Relaxed surfaces of GaAg8Al2 (P21/m)

Miller indices refer to the conventional cell with roughly a = 5.0 Å, b = 4.7 Å, c = 16.0 Å, beta = 99.0°. A slab's termination, or an adsorbate's site, needn't be the most stable one. Unless it was free, the lattice is the bulk crystal's, which may come from another functional.

A (010) slab (32 Ag, 8 Al and 4 Ga atoms), relaxed in r2SCAN:
44
Lattice="4.9719 0 0 -2.596 15.9564 0 0 0 21.3512" pbc="T T F"
Ag 3.332 2.915 7.133
Ga 0.809 4.317 7.13
Ag 3.232 5.841 7.122
Ag 0.708 7.269 7.125
Al 3.242 8.647 7.147
Ag 0.791 10.097 7.145
Al 3.324 0.036 7.167
Ag 0.845 1.433 7.168
Ag -1.72 11.502 7.16
Ag 0.784 13.083 7.177
Ag -1.724 14.58 7.18
Al 1.626 0.007 9.491
Ag 4.065 1.412 9.529
Ag 1.588 2.917 9.522
Ag 4.105 4.401 9.51
Ag 1.582 5.791 9.493
Al -0.841 7.231 9.472
Ag 1.724 8.627 9.525
Ag -0.835 10.04 9.524
Ga 1.538 11.619 9.525
Ag -1.002 13.019 9.479
Ag 1.482 14.579 9.535
Ag 0.894 1.378 11.817
Ga 0.838 4.338 11.827
Ag 3.211 5.917 11.827
Ag 0.651 7.329 11.826
Ag -1.729 11.555 11.841
Ag 0.788 13.039 11.829
Ag -1.689 14.544 11.822
Ag 3.378 2.937 11.873
Al 3.217 8.726 11.879
Ag 0.794 10.165 11.858
Al 0.75 15.95 11.86
Ag 4.1 1.377 14.171
Ag 1.592 2.874 14.174
Ag 4.096 4.454 14.192
Ag 1.585 5.86 14.207
Al -0.866 7.309 14.204
Ag 1.668 8.687 14.226
Ag -0.856 10.115 14.229
Ga 1.567 11.64 14.221
Ag -0.956 13.042 14.218
Ag 1.531 14.523 14.183
Al -0.948 15.921 14.185

A (010) slab with H2O added as an adsorbate (32 Ag, 8 Al, 4 Ga, 2 H and 1 O atoms), relaxed in r2SCAN with the first 22 atoms held:
47
Lattice="4.9719 0 0 2.376 15.9564 0 0 0 21.3512" pbc="T T F"
Al 3.324 0.036 5.917
Ag 0.845 1.433 5.918
Ag 3.332 2.915 5.883
Ga 0.809 4.317 5.88
Ag 3.232 5.841 5.872
Ag 5.68 7.269 5.875
Al 3.242 8.647 5.897
Ag 5.763 10.097 5.895
Ag 3.252 11.502 5.91
Ag 5.756 13.083 5.927
Ag 3.248 14.58 5.93
Al 1.626 0.007 8.241
Ag 1.582 5.791 8.243
Al 4.131 7.231 8.222
Ag 3.97 13.019 8.229
Ag 4.065 1.412 8.279
Ag 1.588 2.917 8.272
Ag 4.105 4.401 8.26
Ag 1.724 8.627 8.275
Ag 4.137 10.04 8.274
Ga 6.51 11.619 8.275
Ag 6.454 14.579 8.285
Ag 0.892 1.355 10.59
Ag 3.372 2.953 10.598
Ga 0.836 4.331 10.564
Ag 3.199 5.918 10.586
Ag 5.612 7.329 10.569
Al 3.203 8.729 10.636
Ag 5.755 10.156 10.613
Ag 3.235 11.543 10.59
Ag 5.752 13.016 10.552
Ag 3.283 14.533 10.586
Al 5.708 15.937 10.588
Ag 4.032 1.384 12.867
Ag 1.552 2.891 12.901
Al 4.088 7.279 12.944
Ag 6.482 14.507 12.881
Ag 4.059 4.437 12.956
Ag 1.548 5.845 12.952
Ag 1.663 8.676 12.975
Ag 4.111 10.096 12.985
Ga 6.521 11.626 12.968
Ag 4.001 13.023 12.962
Al 4.046 15.871 13.055
O 1.371 0.097 15.093
H 1.163 1.035 15.252
H 2.937 15.56 15.309

A (010) slab with H2O added as an adsorbate (32 Ag, 8 Al, 4 Ga, 2 H and 1 O atoms), relaxed in r2SCAN with the first 22 atoms held:
47
Lattice="4.9719 0 0 2.376 15.9564 0 0 0 21.3512" pbc="T T F"
Al 3.324 0.036 5.917
Ag 0.845 1.433 5.918
Ag 3.332 2.915 5.883
Ga 0.809 4.317 5.88
Ag 3.232 5.841 5.872
Ag 5.68 7.269 5.875
Al 3.242 8.647 5.897
Ag 5.763 10.097 5.895
Ag 3.252 11.502 5.91
Ag 5.756 13.083 5.927
Ag 3.248 14.58 5.93
Al 1.626 0.007 8.241
Ag 1.582 5.791 8.243
Al 4.131 7.231 8.222
Ag 3.97 13.019 8.229
Ag 4.065 1.412 8.279
Ag 1.588 2.917 8.272
Ag 4.105 4.401 8.26
Ag 1.724 8.627 8.275
Ag 4.137 10.04 8.274
Ga 6.51 11.619 8.275
Ag 6.454 14.579 8.285
Ag 0.896 1.357 10.548
Ag 3.393 2.945 10.637
Ga 0.838 4.334 10.601
Ag 3.214 5.902 10.598
Ag 5.615 7.337 10.558
Al 3.203 8.728 10.627
Ag 5.758 10.164 10.611
Ag 3.238 11.549 10.593
Ag 5.752 13.027 10.576
Ag 3.274 14.528 10.577
Al 5.716 15.919 10.596
Ag 4.071 1.329 12.895
Ag 1.55 2.847 12.891
Ag 1.53 5.854 12.92
Al 4.087 7.296 12.935
Ag 6.497 14.485 12.938
Al 4.005 15.906 12.929
Ag 4.044 4.444 13.023
Ag 1.663 8.684 12.976
Ag 4.114 10.1 12.982
Ga 6.527 11.611 12.976
Ag 4.009 13.025 12.973
H 3.383 3.079 15.56
O 3.676 3.997 15.614
H 2.866 4.495 15.773

A (010) slab with NH3 added as an adsorbate (32 Ag, 8 Al, 4 Ga, 3 H and 1 N atoms), relaxed in r2SCAN with the first 22 atoms held:
48
Lattice="4.9719 0 0 2.376 15.9564 0 0 0 21.3512" pbc="T T F"
Al 3.324 0.036 5.917
Ag 0.845 1.433 5.918
Ag 3.332 2.915 5.883
Ga 0.809 4.317 5.88
Ag 3.232 5.841 5.872
Ag 5.68 7.269 5.875
Al 3.242 8.647 5.897
Ag 5.763 10.097 5.895
Ag 3.252 11.502 5.91
Ag 5.756 13.083 5.927
Ag 3.248 14.58 5.93
Al 1.626 0.007 8.241
Ag 1.582 5.791 8.243
Al 4.131 7.231 8.222
Ag 3.97 13.019 8.229
Ag 4.065 1.412 8.279
Ag 1.588 2.917 8.272
Ag 4.105 4.401 8.26
Ag 1.724 8.627 8.275
Ag 4.137 10.04 8.274
Ga 6.51 11.619 8.275
Ag 6.454 14.579 8.285
Ag 5.749 13.013 10.545
Ag 0.893 1.361 10.581
Ag 3.374 2.952 10.597
Ga 0.837 4.334 10.563
Ag 3.2 5.917 10.584
Ag 5.612 7.328 10.568
Al 3.2 8.724 10.636
Ag 5.75 10.154 10.616
Ag 3.23 11.536 10.584
Ag 3.278 14.534 10.59
Al 5.695 15.934 10.597
Ag 4.053 1.379 12.863
Ag 1.564 2.894 12.894
Ag 1.551 5.844 12.95
Al 4.088 7.276 12.944
Ag 3.99 13.008 12.943
Ag 6.459 14.506 12.869
Ag 4.063 4.437 12.952
Ag 1.662 8.673 12.977
Ag 4.11 10.088 12.987
Ga 6.511 11.627 12.967
Al 3.985 15.904 13.053
N 3.923 15.953 15.133
H 2.495 0.023 15.502
H 1.054 0.827 15.455
H 3.454 15.129 15.503

A (010) slab with NH3 added as an adsorbate (32 Ag, 8 Al, 4 Ga, 3 H and 1 N atoms), relaxed in r2SCAN with the first 22 atoms held:
48
Lattice="4.9719 0 0 2.376 15.9564 0 0 0 21.3512" pbc="T T F"
Al 3.324 0.036 5.917
Ag 0.845 1.433 5.918
Ag 3.332 2.915 5.883
Ga 0.809 4.317 5.88
Ag 3.232 5.841 5.872
Ag 5.68 7.269 5.875
Al 3.242 8.647 5.897
Ag 5.763 10.097 5.895
Ag 3.252 11.502 5.91
Ag 5.756 13.083 5.927
Ag 3.248 14.58 5.93
Al 1.626 0.007 8.241
Ag 1.582 5.791 8.243
Al 4.131 7.231 8.222
Ag 3.97 13.019 8.229
Ag 4.065 1.412 8.279
Ag 1.588 2.917 8.272
Ag 4.105 4.401 8.26
Ag 1.724 8.627 8.275
Ag 4.137 10.04 8.274
Ga 6.51 11.619 8.275
Ag 6.454 14.579 8.285
Ag 3.2 5.946 10.541
Ag 0.948 1.388 10.606
Ag 3.403 2.937 10.635
Ga 0.899 4.302 10.611
Ag 5.612 7.346 10.568
Al 3.208 8.738 10.631
Ag 5.763 10.17 10.605
Ag 3.248 11.548 10.595
Ag 5.765 13.028 10.574
Ag 3.286 14.535 10.554
Al 5.744 15.908 10.579
Ag 4.135 4.518 12.847
Ag 4.109 1.305 12.863
Ag 1.619 5.914 12.926
Ag 6.528 14.465 12.939
Al 4.037 15.837 12.895
Ag 1.616 2.86 12.999
Al 4.128 7.314 12.953
Ag 1.683 8.72 12.984
Ag 4.136 10.106 12.995
Ga 6.555 11.605 12.983
Ag 4.037 13.011 12.967
N 1.684 3.151 15.395
H 2.186 4.003 15.622
H 0.744 3.24 15.761
H 2.135 2.373 15.862
